Relaxed structures: P21/m Zn3Mo2O9(001) on P2/c YTaO4(010)

1 cell of Zn3Mo2O9(001) on 2 of YTaO4(010), with [010] along [101]; the film is strained by +1.4% and −3.2% in the plane and +1.0% along its normal. The learned potential PET-MAD placed the film on the substrate, for up to three pairs of terminations. DFT then relaxed up to 6 Å on each side of the interface, with the rest of the substrate held and the rest of the film rigid, and the same atoms of each slab alone.

The interface (12 Mo, 118 O, 16 Ta, 16 Y and 18 Zn atoms), relaxed in r2SCAN+rVV10:
180
Lattice="-4.5068 5.2583 0 -5.7097 -5.2583 0 0 0 57.6" pbc="T T F"
O -3.982 -2.853 7.134
O -6.535 0.232 7.135
O -1.427 0.232 7.135
O -3.381 2.405 7.134
Y -5.26 -1.312 8.09
Y -4.659 3.946 8.09
Ta -7.515 1.316 8.248
Ta -2.406 1.316 8.248
O -6.75 -2.706 8.995
O -8.877 0.078 8.993
O -3.769 0.078 8.993
O -6.148 2.552 8.995
O -4.029 -2.571 9.798
O -6.49 -0.059 9.799
O -1.382 -0.059 9.799
O -3.428 2.687 9.798
Ta -7.813 -1.315 10.493
Ta -2.705 -1.315 10.493
Y -5.559 -3.943 10.847
Y -4.958 1.315 10.847
O -6.641 -2.131 11.681
O -8.987 -0.499 11.679
O -3.879 -0.499 11.679
O -6.039 3.128 11.681
O -4.187 -3.151 12.584
O -6.33 0.522 12.584
O -1.222 0.522 12.584
O -3.585 2.107 12.584
Y -5.259 -1.315 13.411
Y -4.657 3.944 13.411
Ta -7.512 1.315 13.797
Ta -2.404 1.315 13.797
O -6.782 -2.669 14.518
O -8.843 0.04 14.518
O -3.735 0.04 14.518
O -6.181 2.59 14.518
O -4.036 -2.589 15.193
O -6.481 -0.04 15.193
O -1.373 -0.04 15.193
O -3.434 2.669 15.193
Ta -7.813 -1.315 15.914
Ta -2.705 -1.315 15.914
Y -5.559 -3.944 16.3
Y -4.958 1.315 16.3
O -6.631 -2.107 17.127
O -8.994 -0.522 17.127
O -3.886 -0.522 17.127
O -6.03 3.151 17.127
O -4.187 -3.151 18.015
O -6.33 0.522 18.015
O -1.222 0.522 18.015
O -3.585 2.107 18.015
Y -5.259 -1.315 18.842
Y -4.657 3.944 18.842
Ta -7.512 1.315 19.229
Ta -2.404 1.315 19.229
O -6.782 -2.669 19.95
O -8.843 0.04 19.95
O -3.735 0.04 19.95
O -6.181 2.59 19.95
O -4.036 -2.589 20.624
O -6.481 -0.04 20.624
O -1.373 -0.04 20.624
O -3.434 2.669 20.624
Ta -7.813 -1.315 21.345
Ta -2.705 -1.315 21.345
Y -5.559 -3.944 21.732
Y -4.958 1.315 21.732
O -6.631 -2.107 22.559
O -8.994 -0.522 22.559
O -3.886 -0.522 22.559
O -6.03 3.151 22.559
O -6.339 0.507 23.448
O -4.181 -3.136 23.453
O -1.236 0.501 23.483
O -3.573 2.126 23.482
Y -5.258 -1.313 24.285
Y -4.659 3.942 24.289
Ta -7.513 1.312 24.646
Ta -2.405 1.313 24.679
O -8.832 0.026 25.333
O -6.196 2.598 25.331
O -6.803 -2.657 25.357
O -3.712 0.025 25.356
O -4.062 -2.596 26.113
O -6.45 -0.049 26.093
O -1.329 -0.033 26.184
O -3.481 2.667 26.179
Ta -7.844 -1.296 26.798
Ta -2.666 -1.342 26.811
Y -5.537 -3.882 27.182
Y -4.987 1.246 27.18
O -6.817 -2.24 28.006
O -3.716 -0.407 28.009
O -8.748 -0.243 28.003
O -6.224 2.902 27.999
O -4.736 -3.191 29.242
O -5.882 0.485 29.163
Zn -5.273 -1.344 29.319
Zn -7.584 1.214 29.401
O -3.614 2.541 30.367
Zn -5.027 1.255 30.764
O -4.024 -0.573 30.874
O -8.435 0.023 30.944
O -6.663 2.543 30.891
Zn -5.488 -3.854 30.97
O -6.559 -2.1 30.968
O -1.193 0.054 30.963
Mo -8.244 -1.7 31.331
Mo -2.445 -1.076 31.495
O -5.101 1.171 32.711
O -4.989 -3.479 32.861
O -2.846 3.304 33.038
O -2.496 -1.092 33.245
Mo -5.354 0.984 34.428
Mo -5.264 -3.698 34.579
O -6.624 -0.198 34.726
Zn -8.036 -1.522 34.91
O -6.931 -3.3 35.009
O -9.594 -0.145 35.051
Zn -2.775 -1.348 35.163
O -3.873 0.437 35.221
O -5.694 2.556 35.183
O -4.191 -2.652 35.509
O -2.998 3.107 36.648
Zn -2.462 1.271 36.701
Zn -4.712 3.905 36.699
O -1.924 -0.565 36.752
O -6.443 -0.058 37.894
O -6.757 -3.15 38.179
Zn -7.854 -1.369 38.238
O -9.447 -0.015 38.215
O -5.545 2.688 38.348
O -3.698 0.579 38.393
Zn -2.594 -1.195 38.491
O -4.003 -2.523 38.677
Mo -5.364 0.985 38.821
Mo -5.276 -3.701 38.973
O -7.967 -1.461 40.188
O -2.103 -0.812 40.356
O -5.647 0.751 40.54
O -5.497 -3.862 40.708
Mo -8.185 -1.622 41.924
Mo -2.385 -1.046 42.075
O -3.745 2.454 42.222
Zn -5.156 1.13 42.406
O -4.052 -0.648 42.505
O -6.714 2.507 42.546
Zn -5.605 -3.955 42.658
O -6.703 -2.169 42.717
O -8.524 -0.05 42.679
O -1.312 0 43.004
O -5.828 0.501 44.143
O -4.754 -3.172 44.248
Zn -5.292 -1.336 44.196
Zn -7.543 1.299 44.195
O -3.564 2.594 45.39
O -3.858 -0.478 45.613
O -6.505 2.63 45.627
O -8.37 0.09 45.845
Zn -4.963 1.261 45.761
O -6.512 -2.035 45.934
Zn -5.389 -3.767 46.037
O -1.059 0.115 46.067
Mo -8.194 -1.615 46.301
Mo -2.344 -1.044 46.341
O -5.03 1.16 47.737
O -5.068 -3.481 47.965
O -8.54 -1.826 48.009
O -2.553 -1.235 48.06
Mo -5.166 1.047 49.488
Mo -5.286 -3.611 49.705
Zn -7.968 -1.316 49.789
O -6.501 -0.049 49.83
Zn -2.66 -1.384 49.971
O -6.895 -2.975 50.149
O -9.469 -0.047 50.184
O -3.681 0.335 50.172
O -5.596 2.645 50.163
O -4.073 -2.598 50.48

The slab of P2/c YTaO4(010) alone (64 O, 16 Ta and 16 Y atoms), relaxed in r2SCAN+rVV10:
96
Lattice="-4.5068 5.2583 0 -5.7097 -5.2583 0 0 0 34.56" pbc="T T F"
O -3.982 -2.853 6.842
O -6.535 0.232 6.844
O -1.427 0.232 6.844
O -3.381 2.405 6.842
Y -5.26 -1.312 7.798
Y -4.659 3.946 7.798
Ta -7.515 1.316 7.956
Ta -2.406 1.316 7.956
O -6.75 -2.706 8.703
O -8.877 0.078 8.701
O -3.769 0.078 8.701
O -6.148 2.552 8.703
O -4.029 -2.571 9.506
O -6.49 -0.059 9.507
O -1.382 -0.059 9.507
O -3.428 2.687 9.506
Ta -7.813 -1.315 10.201
Ta -2.705 -1.315 10.201
Y -5.559 -3.943 10.555
Y -4.958 1.315 10.555
O -6.641 -2.131 11.389
O -8.987 -0.499 11.387
O -3.879 -0.499 11.387
O -6.039 3.128 11.389
O -4.187 -3.151 12.292
O -6.33 0.522 12.292
O -1.222 0.522 12.292
O -3.585 2.107 12.292
Y -5.259 -1.315 13.119
Y -4.657 3.944 13.119
Ta -7.512 1.315 13.505
Ta -2.404 1.315 13.505
O -6.782 -2.669 14.226
O -8.843 0.04 14.226
O -3.735 0.04 14.226
O -6.181 2.59 14.226
O -4.036 -2.589 14.901
O -6.481 -0.04 14.901
O -1.373 -0.04 14.901
O -3.434 2.669 14.901
Ta -7.813 -1.315 15.622
Ta -2.705 -1.315 15.622
Y -5.559 -3.944 16.008
Y -4.958 1.315 16.008
O -6.631 -2.107 16.835
O -8.994 -0.522 16.835
O -3.886 -0.522 16.835
O -6.03 3.151 16.835
O -4.187 -3.151 17.724
O -6.33 0.522 17.724
O -1.222 0.522 17.724
O -3.585 2.107 17.724
Y -5.259 -1.315 18.55
Y -4.657 3.944 18.55
Ta -7.512 1.315 18.937
Ta -2.404 1.315 18.937
O -6.782 -2.669 19.658
O -8.843 0.04 19.658
O -3.735 0.04 19.658
O -6.181 2.59 19.658
O -4.036 -2.589 20.333
O -6.481 -0.04 20.333
O -1.373 -0.04 20.333
O -3.434 2.669 20.333
Ta -7.813 -1.315 21.053
Ta -2.705 -1.315 21.053
Y -5.559 -3.944 21.44
Y -4.958 1.315 21.44
O -6.631 -2.107 22.267
O -8.994 -0.522 22.267
O -3.886 -0.522 22.267
O -6.03 3.151 22.267
O -4.175 -3.128 23.173
O -6.341 0.498 23.174
O -1.233 0.498 23.174
O -3.574 2.131 23.173
Y -5.258 -1.315 24.005
Y -4.657 3.944 24.005
Ta -7.512 1.314 24.364
Ta -2.404 1.314 24.364
O -6.788 -2.68 25.052
O -8.835 0.049 25.051
O -3.727 0.049 25.051
O -6.187 2.578 25.052
O -4.069 -2.562 25.857
O -6.446 -0.069 25.857
O -1.338 -0.069 25.857
O -3.468 2.696 25.857
Ta -7.811 -1.316 26.595
Ta -2.703 -1.316 26.595
Y -5.558 -3.945 26.77
Y -4.957 1.314 26.77
O -6.835 -2.4 27.708
O -8.788 -0.231 27.707
O -3.68 -0.231 27.707
O -6.234 2.858 27.708

The strained slab of P21/m Zn3Mo2O9(001) alone (12 Mo, 54 O and 18 Zn atoms), relaxed in r2SCAN+rVV10:
84
Lattice="-4.5068 5.2583 0 -5.7097 -5.2583 0 0 0 34.56" pbc="T T F"
O -5.99 0.357 6.644
O -4.707 -3.116 6.735
Zn -5.334 -1.37 6.848
Zn -7.591 1.261 6.808
O -3.641 2.528 7.83
O -3.903 -0.498 8.14
Zn -5.05 1.215 8.134
O -6.575 2.614 8.163
O -8.475 -0.013 8.292
Zn -5.454 -3.833 8.4
O -6.607 -2.126 8.398
O -1.127 0.067 8.609
Mo -8.29 -1.709 8.783
Mo -2.419 -1.077 8.918
O -5.128 1.145 10.118
O -4.958 -3.47 10.289
O -2.896 3.323 10.491
O -2.656 -1.239 10.642
Mo -5.354 0.987 11.849
Mo -5.264 -3.695 12
O -6.624 -0.195 12.148
Zn -8.035 -1.519 12.332
O -6.931 -3.297 12.43
O -9.593 -0.142 12.472
Zn -2.775 -1.345 12.584
O -3.872 0.44 12.642
O -5.694 2.559 12.604
O -4.191 -2.649 12.93
Zn -2.462 1.274 14.122
O -2.997 3.11 14.069
Zn -4.712 3.908 14.12
O -1.923 -0.562 14.173
O -6.443 -0.055 15.315
O -6.757 -3.147 15.6
O -9.446 -0.012 15.636
Zn -7.853 -1.366 15.659
O -3.698 0.582 15.814
O -5.544 2.691 15.769
Zn -2.594 -1.192 15.912
O -4.002 -2.52 16.098
Mo -5.364 0.988 16.242
Mo -5.276 -3.698 16.394
O -7.966 -1.458 17.609
O -2.102 -0.809 17.778
O -5.646 0.754 17.961
O -5.497 -3.86 18.129
Mo -8.184 -1.619 19.345
Mo -2.384 -1.044 19.496
O -3.744 2.457 19.643
Zn -5.156 1.132 19.827
O -4.051 -0.645 19.926
O -6.714 2.51 19.967
Zn -5.605 -3.952 20.079
O -6.702 -2.166 20.138
O -8.524 -0.047 20.1
O -1.311 0.003 20.425
Zn -5.292 -1.333 21.617
O -5.828 0.503 21.564
Zn -7.542 1.302 21.616
O -4.754 -3.169 21.669
O -3.564 2.597 22.811
O -3.857 -0.475 23.034
O -6.505 2.632 23.048
Zn -4.962 1.264 23.182
O -8.37 0.093 23.266
O -6.512 -2.032 23.355
Zn -5.389 -3.765 23.458
O -1.058 0.118 23.488
Mo -8.194 -1.613 23.722
Mo -2.344 -1.042 23.762
O -5.029 1.163 25.158
O -5.068 -3.478 25.386
O -8.54 -1.823 25.43
O -2.552 -1.232 25.481
Mo -5.166 1.05 26.909
Mo -5.285 -3.609 27.126
Zn -7.967 -1.313 27.21
O -6.5 -0.046 27.25
Zn -2.659 -1.381 27.392
O -6.895 -2.972 27.57
O -9.469 -0.044 27.605
O -3.68 0.338 27.593
O -5.596 2.648 27.584
O -4.073 -2.595 27.901

The interface (12 Mo, 118 O, 16 Ta, 16 Y and 18 Zn atoms), relaxed in r2SCAN+rVV10:
180
Lattice="-4.5068 5.2583 0 -5.7097 -5.2583 0 0 0 57.6" pbc="T T F"
O -3.982 -2.853 7.061
O -6.535 0.232 7.062
O -1.427 0.232 7.062
O -3.381 2.405 7.061
Y -5.26 -1.312 8.017
Y -4.659 3.946 8.017
Ta -7.515 1.316 8.175
Ta -2.406 1.316 8.175
O -6.75 -2.706 8.921
O -8.877 0.078 8.919
O -3.769 0.078 8.919
O -6.148 2.552 8.921
O -4.029 -2.571 9.725
O -6.49 -0.059 9.725
O -1.382 -0.059 9.725
O -3.428 2.687 9.725
Ta -7.813 -1.315 10.419
Ta -2.705 -1.315 10.419
Y -5.559 -3.943 10.773
Y -4.958 1.315 10.773
O -6.641 -2.131 11.607
O -8.987 -0.499 11.605
O -3.879 -0.499 11.605
O -6.039 3.128 11.607
O -4.187 -3.151 12.51
O -6.33 0.522 12.51
O -1.222 0.522 12.51
O -3.585 2.107 12.51
Y -5.259 -1.315 13.337
Y -4.657 3.944 13.337
Ta -7.512 1.315 13.724
Ta -2.404 1.315 13.724
O -6.782 -2.669 14.444
O -8.843 0.04 14.444
O -3.735 0.04 14.444
O -6.181 2.59 14.444
O -4.036 -2.589 15.119
O -6.481 -0.04 15.119
O -1.373 -0.04 15.119
O -3.434 2.669 15.119
Ta -7.813 -1.315 15.84
Ta -2.705 -1.315 15.84
Y -5.559 -3.944 16.227
Y -4.958 1.315 16.227
O -6.631 -2.107 17.054
O -8.994 -0.522 17.054
O -3.886 -0.522 17.054
O -6.03 3.151 17.054
O -4.187 -3.151 17.942
O -6.33 0.522 17.942
O -1.222 0.522 17.942
O -3.585 2.107 17.942
Y -5.259 -1.315 18.769
Y -4.657 3.944 18.769
Ta -7.512 1.315 19.155
Ta -2.404 1.315 19.155
O -6.782 -2.669 19.876
O -8.843 0.04 19.876
O -3.735 0.04 19.876
O -6.181 2.59 19.876
O -4.036 -2.589 20.551
O -6.481 -0.04 20.551
O -1.373 -0.04 20.551
O -3.434 2.669 20.551
Ta -7.813 -1.315 21.272
Ta -2.705 -1.315 21.272
Y -5.559 -3.944 21.658
Y -4.958 1.315 21.658
O -6.631 -2.107 22.485
O -8.994 -0.522 22.485
O -3.886 -0.522 22.485
O -6.03 3.151 22.485
O -4.183 -3.142 23.406
O -6.337 0.506 23.412
O -1.226 0.512 23.398
O -3.582 2.112 23.392
Y -5.254 -1.322 24.215
Y -4.65 3.953 24.208
Ta -7.507 1.322 24.608
Ta -2.417 1.304 24.597
O -6.207 2.645 25.244
O -6.818 -2.631 25.261
O -8.813 0.012 25.283
O -3.724 0.005 25.291
O -4.076 -2.599 26.093
O -6.465 0.022 26.107
O -1.329 -0.02 26.064
O -3.449 2.598 26.056
Ta -7.8 -1.338 26.699
Ta -2.678 -1.329 26.715
Y -4.921 1.3 27.146
Y -5.564 -3.963 27.172
O -6.699 -2.183 27.885
O -9.02 -0.565 27.874
O -6.239 2.902 27.883
O -3.577 -0.301 27.985
O -6.186 -4.243 29.399
O -7.927 1.341 29.387
O -4.972 1.348 29.452
Zn -9.081 -0.287 29.838
Zn -3.787 -0.279 29.992
O -8.179 -2.065 30.129
O -5.318 -1.5 30.216
Mo -6.51 2.053 30.184
O -2.154 -1.466 30.338
Mo -6.569 -2.722 30.381
O -9.3 -0.165 31.723
O -3.446 0.449 31.765
O -6.564 1.476 31.835
O -6.527 -3.142 32.078
Mo -9.386 -0.65 33.396
Mo -3.585 -0.03 33.444
O -4.887 3.349 33.579
O -3.335 -1.776 33.738
Zn -6.345 2.066 33.728
Zn -6.765 -2.999 34.027
O -7.804 -1.22 33.972
O -5.237 0.304 33.978
O -5.261 -4.451 34.326
O -2.49 0.983 34.376
O -7.006 1.483 35.515
Zn -4.215 -2.977 35.567
O -5.933 -2.189 35.62
Zn -6.471 -0.353 35.568
O -4.742 3.577 36.762
O -5.056 0.485 37.046
O -3.239 -1.639 37.083
Zn -6.153 2.266 37.105
O -5.047 -4.194 37.216
O -7.707 -1.044 37.261
Zn -6.603 -2.818 37.359
O -2.302 1.112 37.545
Mo -9.373 -0.639 37.688
Mo -3.575 -0.066 37.84
O -6.266 2.174 39.056
O -6.112 -2.436 39.224
O -3.946 4.386 39.408
O -3.796 -0.228 39.575
Mo -6.484 2.013 40.792
Mo -6.394 -2.67 40.943
O -7.753 0.83 41.09
Zn -9.165 -0.494 41.274
O -6.216 -4.375 41.414
O -8.061 -2.272 41.372
O -2.317 -1.674 41.546
Zn -3.905 -0.32 41.526
O -5.002 1.465 41.584
O -5.32 -1.623 41.872
O -4.127 4.135 43.011
Zn -1.335 -0.325 43.062
O -3.053 0.463 43.115
Zn -3.591 2.299 43.064
O -7.573 0.97 44.257
O -7.886 -2.121 44.542
O -6.069 -4.245 44.578
Zn -8.983 -0.34 44.601
O -2.167 -1.542 44.712
O -4.827 1.607 44.756
Zn -3.723 -0.167 44.854
O -5.132 -1.495 45.041
Mo -6.494 2.013 45.184
Mo -6.406 -2.673 45.336
O -9.12 -0.451 46.544
O -3.138 0.259 46.684
O -6.808 1.789 46.893
O -6.618 -2.815 47.066
Mo -9.341 -0.602 48.273
Mo -3.467 0.03 48.391
O -4.912 3.504 48.591
O -5.147 0.453 48.775
Zn -6.299 2.157 48.779
O -3.273 -1.664 48.877
O -5.198 -4.299 49.03
Zn -6.715 -2.896 49.051
O -7.859 -1.182 49.051
O -2.412 1.052 49.348
Zn -6.417 -0.304 50.345
Zn -4.166 -2.931 50.386
O -7.061 1.433 50.434
O -5.766 -2.031 50.529

The strained slab of P21/m Zn3Mo2O9(001) alone (12 Mo, 54 O and 18 Zn atoms), relaxed in r2SCAN+rVV10:
84
Lattice="-4.5068 5.2583 0 -5.7097 -5.2583 0 0 0 34.56" pbc="T T F"
O -7.668 0.924 6.652
O -2.266 -1.626 6.935
O -6.139 -4.321 6.972
O -8.051 -2.015 6.957
O -4.846 1.301 6.977
Zn -9.079 -0.298 7.155
O -5.234 -1.627 7.349
Zn -3.769 -0.357 7.334
Mo -6.455 1.94 7.423
Mo -6.573 -2.728 7.657
O -9.189 -0.461 9.065
O -3.206 0.145 9.122
O -6.666 1.817 9.164
O -6.737 -2.856 9.405
Mo -9.399 -0.643 10.786
Mo -3.549 -0.068 10.831
Zn -6.352 2.083 11.097
O -4.98 3.465 11.073
O -5.236 0.343 11.195
O -3.379 -1.775 11.29
Zn -6.781 -2.947 11.375
O -5.229 -4.31 11.491
O -7.88 -1.199 11.515
O -2.473 0.983 11.743
Zn -4.197 -2.977 12.934
Zn -6.453 -0.353 12.935
O -6.989 1.483 12.882
O -5.915 -2.189 12.987
O -4.725 3.577 14.129
O -3.222 -1.639 14.45
O -5.039 0.485 14.413
Zn -6.135 2.266 14.472
O -5.029 -4.194 14.583
O -7.689 -1.045 14.628
Zn -6.585 -2.819 14.726
O -2.284 1.111 14.912
Mo -9.356 -0.639 15.056
Mo -3.558 -0.067 15.207
O -6.248 2.174 16.423
O -6.094 -2.436 16.591
O -3.928 4.386 16.775
O -3.779 -0.228 16.942
Mo -6.466 2.012 18.158
Mo -6.376 -2.67 18.31
O -7.736 0.83 18.457
Zn -9.147 -0.494 18.641
O -8.043 -2.272 18.739
O -6.199 -4.375 18.781
O -2.299 -1.674 18.913
Zn -3.887 -0.32 18.893
O -4.984 1.465 18.951
O -5.303 -1.624 19.239
Zn -1.318 -0.325 20.429
Zn -3.574 2.299 20.431
O -4.109 4.135 20.378
O -3.036 0.463 20.482
O -7.555 0.97 21.624
O -6.052 -4.245 21.945
O -7.869 -2.122 21.909
Zn -8.966 -0.341 21.968
O -2.15 -1.542 22.079
O -4.81 1.607 22.123
Zn -3.706 -0.167 22.221
O -5.114 -1.495 22.408
Mo -6.476 2.013 22.551
Mo -6.388 -2.673 22.703
O -9.103 -0.451 23.911
O -3.121 0.258 24.051
O -6.791 1.789 24.26
O -6.601 -2.815 24.433
Mo -9.323 -0.602 25.64
Mo -3.449 0.03 25.758
O -4.895 3.504 25.958
O -5.129 0.452 26.142
Zn -6.282 2.157 26.146
O -3.256 -1.665 26.244
O -5.18 -4.3 26.397
Zn -6.697 -2.896 26.418
O -7.842 -1.182 26.418
O -2.395 1.052 26.715
Zn -6.399 -0.305 27.712
Zn -4.149 -2.931 27.753
O -7.043 1.433 27.801
O -5.749 -2.031 27.896

The interface (12 Mo, 118 O, 16 Ta, 16 Y and 18 Zn atoms), relaxed in r2SCAN+rVV10:
180
Lattice="-4.5068 5.2583 0 -5.7097 -5.2583 0 0 0 57.6" pbc="T T F"
O -3.982 -2.853 6.526
O -6.535 0.232 6.528
O -1.427 0.232 6.528
O -3.381 2.405 6.526
Y -5.26 -1.312 7.482
Y -4.659 3.946 7.482
Ta -7.515 1.316 7.641
Ta -2.406 1.316 7.641
O -6.75 -2.706 8.387
O -8.877 0.078 8.385
O -3.769 0.078 8.385
O -6.148 2.552 8.387
O -4.029 -2.571 9.191
O -6.49 -0.059 9.191
O -1.382 -0.059 9.191
O -3.428 2.687 9.191
Ta -7.813 -1.315 9.885
Ta -2.705 -1.315 9.885
Y -5.559 -3.943 10.239
Y -4.958 1.315 10.239
O -6.641 -2.131 11.073
O -8.987 -0.499 11.071
O -3.879 -0.499 11.071
O -6.039 3.128 11.073
O -4.187 -3.151 11.976
O -6.33 0.522 11.976
O -1.222 0.522 11.976
O -3.585 2.107 11.976
Y -5.259 -1.315 12.803
Y -4.657 3.944 12.803
Ta -7.512 1.315 13.19
Ta -2.404 1.315 13.19
O -6.782 -2.669 13.91
O -8.843 0.04 13.91
O -3.735 0.04 13.91
O -6.181 2.59 13.91
O -4.036 -2.589 14.585
O -6.481 -0.04 14.585
O -1.373 -0.04 14.585
O -3.434 2.669 14.585
Ta -7.813 -1.315 15.306
Ta -2.705 -1.315 15.306
Y -5.559 -3.944 15.692
Y -4.958 1.315 15.692
O -6.631 -2.107 16.519
O -8.994 -0.522 16.519
O -3.886 -0.522 16.519
O -6.03 3.151 16.519
O -4.187 -3.151 17.408
O -6.33 0.522 17.408
O -1.222 0.522 17.408
O -3.585 2.107 17.408
Y -5.259 -1.315 18.235
Y -4.657 3.944 18.235
Ta -7.512 1.315 18.621
Ta -2.404 1.315 18.621
O -6.782 -2.669 19.342
O -8.843 0.04 19.342
O -3.735 0.04 19.342
O -6.181 2.59 19.342
O -4.036 -2.589 20.017
O -6.481 -0.04 20.017
O -1.373 -0.04 20.017
O -3.434 2.669 20.017
Ta -7.813 -1.315 20.738
Ta -2.705 -1.315 20.738
Y -5.559 -3.944 21.124
Y -4.958 1.315 21.124
O -6.631 -2.107 21.951
O -8.994 -0.522 21.951
O -3.886 -0.522 21.951
O -6.03 3.151 21.951
O -4.167 -3.129 22.836
O -3.567 2.131 22.84
O -6.335 0.504 22.867
O -1.229 0.504 22.868
Y -5.253 -1.312 23.68
Y -4.654 3.946 23.681
Ta -7.511 1.329 24.048
Ta -2.406 1.327 24.049
O -6.785 -2.667 24.747
O -8.848 0.076 24.742
O -3.739 0.075 24.747
O -6.179 2.59 24.748
O -4.067 -2.534 25.464
O -3.47 2.719 25.477
O -6.472 -0.044 25.569
O -1.36 -0.046 25.568
Ta -7.839 -1.303 26.267
Ta -2.719 -1.308 26.272
Y -5.538 -3.892 26.438
Y -4.936 1.352 26.45
O -6.888 -2.377 27.417
O -8.859 -0.289 27.407
O -3.728 -0.287 27.416
O -6.269 2.881 27.419
O -4.343 -2.959 28.297
O -3.878 2.193 28.44
O -5.824 0.567 29.798
Mo -4.536 -3.094 29.979
Mo -4.486 1.734 29.963
O -6.215 -2.588 30.392
Zn -7.094 -0.753 30.364
O -8.754 0.449 30.446
O -3.418 -2.025 30.841
O -4.978 3.252 30.807
O -3.103 1.016 30.868
Zn -2.068 -0.736 30.98
O -7.787 -1.383 32.123
Zn -9.53 -0.646 32.122
Zn -7.297 -3.232 32.157
O -1.001 0.205 32.292
O -5.528 0.728 33.361
O -5.841 -2.371 33.68
Zn -6.936 -0.6 33.715
O -8.508 0.758 33.708
O -4.611 3.453 33.848
O -2.764 1.339 33.914
Zn -1.659 -0.424 34.02
O -3.053 -1.782 34.146
Mo -4.44 1.751 34.306
Mo -4.351 -2.935 34.458
O -7.042 -0.695 35.673
O -1.178 -0.046 35.842
O -4.722 1.517 36.025
O -4.572 -3.097 36.193
Mo -7.26 -0.856 37.409
Mo -1.46 -0.28 37.56
O -2.82 3.22 37.707
Zn -4.231 1.896 37.891
O -3.127 0.118 37.99
O -5.79 3.273 38.032
Zn -4.681 -3.189 38.143
O -5.778 -1.403 38.202
O -7.6 0.716 38.164
O -6.096 -4.492 38.489
O -4.903 1.267 39.628
O -3.829 -2.406 39.733
Zn -4.367 -0.57 39.681
Zn -6.618 2.065 39.68
O -8.349 -1.898 40.875
O -2.953 0.268 41.16
Zn -4.05 2.049 41.218
O -5.643 3.403 41.196
O -7.45 0.848 41.329
O -5.604 -1.261 41.374
Zn -4.5 -3.035 41.472
O -5.908 -4.364 41.658
Mo -7.27 -0.856 41.802
Mo -1.472 -0.283 41.953
O -4.162 1.957 43.169
O -4.008 -2.653 43.337
O -7.552 -1.089 43.521
O -1.693 -0.445 43.689
Mo -4.38 1.796 44.905
Mo -4.29 -2.887 45.056
O -5.65 0.613 45.203
Zn -7.074 -0.719 45.348
O -5.958 -2.475 45.47
O -8.6 0.68 45.536
Zn -1.793 -0.526 45.627
O -2.889 1.243 45.688
O -4.757 3.349 45.664
O -3.207 -1.849 45.99
O -7.741 -1.353 47.073
O -0.941 0.25 47.221
Zn -7.16 -3.163 47.264
Zn -9.419 -0.505 47.311
O -5.297 0.91 48.335
Zn -6.649 -0.393 48.358
O -5.718 -2.172 48.632
O -8.272 0.804 48.667
Zn -1.733 -0.465 48.846
O -4.522 3.672 48.998
O -2.541 1.392 49.062
Mo -4.255 1.912 49.379
Mo -4.283 -2.906 49.475
O -2.958 -1.712 49.53
O -4.75 -3.282 51.047
O -4.661 1.611 50.984

The strained slab of P21/m Zn3Mo2O9(001) alone (12 Mo, 54 O and 18 Zn atoms), relaxed in r2SCAN+rVV10:
84
Lattice="-4.5068 5.2583 0 -5.7097 -5.2583 0 0 0 35.84" pbc="T T F"
O -4.052 -2.708 6.624
O -4.002 2.129 6.551
O -5.775 0.588 8.097
Mo -4.446 1.774 8.135
Mo -4.466 -3.027 8.224
O -6.183 -2.516 8.545
O -8.716 0.47 8.604
Zn -7.005 -0.663 8.756
O -4.95 3.329 8.935
O -3.005 1.055 8.976
O -3.428 -2.034 9.282
Zn -2.074 -0.732 9.268
Zn -7.268 -3.216 10.344
Zn -9.522 -0.624 10.302
O -7.785 -1.374 10.384
O -0.978 0.233 10.534
O -5.516 0.738 11.604
O -5.827 -2.354 11.911
O -8.487 0.779 11.941
Zn -6.929 -0.589 11.976
O -2.758 1.353 12.132
O -4.609 3.462 12.063
Zn -1.642 -0.403 12.262
O -3.042 -1.759 12.411
Mo -4.428 1.767 12.545
Mo -4.34 -2.919 12.697
O -7.031 -0.679 13.912
O -1.166 -0.03 14.081
O -4.71 1.533 14.264
O -4.561 -3.08 14.432
Mo -7.248 -0.84 15.648
Mo -1.448 -0.264 15.799
O -2.808 3.236 15.946
Zn -4.22 1.912 16.13
O -3.116 0.134 16.229
O -5.778 3.289 16.27
Zn -4.669 -3.173 16.382
O -5.766 -1.387 16.441
O -7.588 0.732 16.403
O -6.085 -4.476 16.728
Zn -4.356 -0.554 17.92
O -4.892 1.283 17.867
Zn -6.606 2.081 17.919
O -3.818 -2.39 17.972
O -8.337 -1.882 19.114
O -2.941 0.284 19.399
O -5.631 3.419 19.435
Zn -4.038 2.065 19.457
O -5.592 -1.245 19.613
O -7.439 0.864 19.568
Zn -4.488 -3.019 19.711
O -5.897 -4.347 19.897
Mo -7.258 -0.84 20.041
Mo -1.46 -0.267 20.192
O -4.151 1.973 21.408
O -3.997 -2.636 21.576
O -7.541 -1.073 21.76
O -1.682 -0.429 21.928
Mo -4.369 1.812 23.144
Mo -4.279 -2.871 23.295
O -5.639 0.629 23.442
Zn -7.063 -0.703 23.587
O -5.947 -2.459 23.709
O -8.588 0.696 23.775
Zn -1.782 -0.51 23.866
O -2.878 1.259 23.926
O -4.745 3.365 23.903
O -3.195 -1.833 24.229
O -7.73 -1.337 25.312
Zn -7.148 -3.147 25.503
Zn -9.408 -0.489 25.55
O -0.929 0.266 25.459
Zn -6.638 -0.377 26.597
O -5.285 0.926 26.574
O -5.706 -2.156 26.871
O -8.26 0.82 26.907
Zn -1.722 -0.449 27.085
O -4.511 3.688 27.237
O -2.529 1.408 27.3
Mo -4.243 1.928 27.618
Mo -4.271 -2.89 27.714
O -2.946 -1.696 27.768
O -4.649 1.627 29.223
O -4.738 -3.265 29.286
